Relaxed surfaces of Si3Re2 (I4/mmm)

Miller indices refer to the conventional cell with roughly a = 3.1 Å, c = 13.2 Å. A slab's termination, or an adsorbate's site, needn't be the most stable one. Unless it was free, the lattice is the bulk crystal's, which may come from another functional.

A (001) slab (8 Re and 12 Si atoms), relaxed in r2SCAN:
20
Lattice="4.3687 0 0 0 4.3687 0 0 0 28.0912" pbc="T T F"
Si 0 0 7.577
Re 2.184 0 8.814
Re 0 2.184 8.814
Si 2.184 2.184 9.887
Si 0 0 10.03
Si 2.184 0 11.322
Si 0 2.184 11.322
Re 0 0 12.538
Re 2.184 2.184 12.543
Si 2.184 0 14.046
Si 0 2.184 14.046
Re 0 0 15.548
Re 2.184 2.184 15.553
Si 2.184 0 16.769
Si 0 2.184 16.769
Si 2.184 2.184 18.062
Si 0 0 18.205
Re 2.184 0 19.278
Re 0 2.184 19.278
Si 2.184 2.184 20.514

A (001) slab (4 Re and 6 Si atoms), relaxed in r2SCAN:
10
Lattice="3.0892 0 0 0 3.0892 0 0 0 26.7123" pbc="T T F"
Si 0 0 7.349
Re 1.545 1.545 8.513
Si 0 0 9.955
Re 1.545 1.545 11.482
Si 0 0 12.669
Si 1.545 1.545 14.044
Re 0 0 15.231
Si 1.545 1.545 16.758
Re 0 0 18.199
Si 1.545 1.545 19.364

A (110) slab (12 Re and 18 Si atoms), relaxed in r2SCAN:
30
Lattice="4.3687 0 0 -2.1844 6.7856 0 0 0 25.4419" pbc="T T F"
Si 0 2.705 7.186
Si 2.184 4.081 7.186
Si 0 0 7.267
Re 2.184 1.425 7.389
Re 0 5.361 7.389
Si 2.184 2.715 9.421
Si 0 4.07 9.421
Si 2.184 0 9.472
Re 0 1.52 9.484
Re 2.184 5.266 9.484
Si 0 0 11.612
Re 2.184 1.497 11.633
Si 0 2.713 11.629
Si 2.184 4.073 11.629
Re 0 5.289 11.633
Si 2.184 0 13.83
Re 0 1.497 13.809
Si 2.184 2.713 13.813
Si 0 4.073 13.813
Re 2.184 5.289 13.809
Si 0 0 15.97
Re 2.184 1.52 15.958
Si 0 2.715 16.021
Si 2.184 4.07 16.021
Re 0 5.266 15.958
Re 0 1.425 18.053
Re 2.184 5.361 18.053
Si 2.184 0 18.175
Si 2.184 2.705 18.256
Si 0 4.081 18.256

A (103) slab (12 Re and 18 Si atoms), relaxed in r2SCAN:
30
Lattice="3.0892 0 0 -1.5446 8.2168 0 0 0 29.3287" pbc="T T F"
Si 0 2.243 7.293
Re 1.545 0.39 7.953
Si 1.545 6.46 8.348
Re 0 4.386 8.776
Si 1.545 2.526 9.262
Si 0 0.518 9.832
Re 0 6.856 10.455
Si 1.545 4.752 10.764
Re 0 2.628 11.283
Si 1.545 0.767 11.867
Si 1.545 6.969 12.385
Re 0 5.097 12.961
Si 1.545 2.997 13.369
Re 0 0.881 13.827
Si 0 7.23 14.43
Si 1.545 5.225 14.899
Re 0 3.358 15.502
Si 1.545 1.242 15.96
Re 1.545 7.359 16.368
Si 0 5.486 16.943
Si 1.545 3.472 17.462
Re 0 1.611 18.046
Si 0 7.703 18.564
Re 1.545 5.6 18.874
Si 0 3.721 19.496
Si 1.545 1.713 20.066
Re 1.545 8.069 20.552
Si 0 5.996 20.981
Re 1.545 3.849 21.376
Si 0 1.996 22.035

A (112) slab (12 Re and 18 Si atoms), relaxed in r2SCAN:
30
Lattice="4.3687 0 0 0 7.1285 0 0 0 26.5732" pbc="T T F"
Si 0 3.827 7.103
Re 2.184 4.597 7.847
Si 0 5.989 8.129
Re 2.184 0.02 8.679
Si 0 1.268 8.879
Si 2.184 2.54 9.141
Re 0 3.674 9.747
Si 2.184 5.096 10.248
Re 0 6.569 10.672
Si 2.184 0.607 11.005
Si 0 1.882 11.39
Re 2.184 3.036 11.808
Si 0 4.444 12.25
Re 2.184 5.895 12.7
Si 0 7.035 13.08
Si 2.184 1.197 13.493
Re 0 2.338 13.874
Si 2.184 3.789 14.323
Re 0 5.197 14.765
Si 2.184 6.351 15.184
Si 0 0.497 15.568
Re 2.184 1.664 15.902
Si 0 3.137 16.325
Re 2.184 4.559 16.826
Si 0 5.693 17.432
Si 2.184 6.965 17.694
Re 0 1.084 17.894
Si 2.184 2.244 18.445
Re 0 3.635 18.727
Si 2.184 4.406 19.47
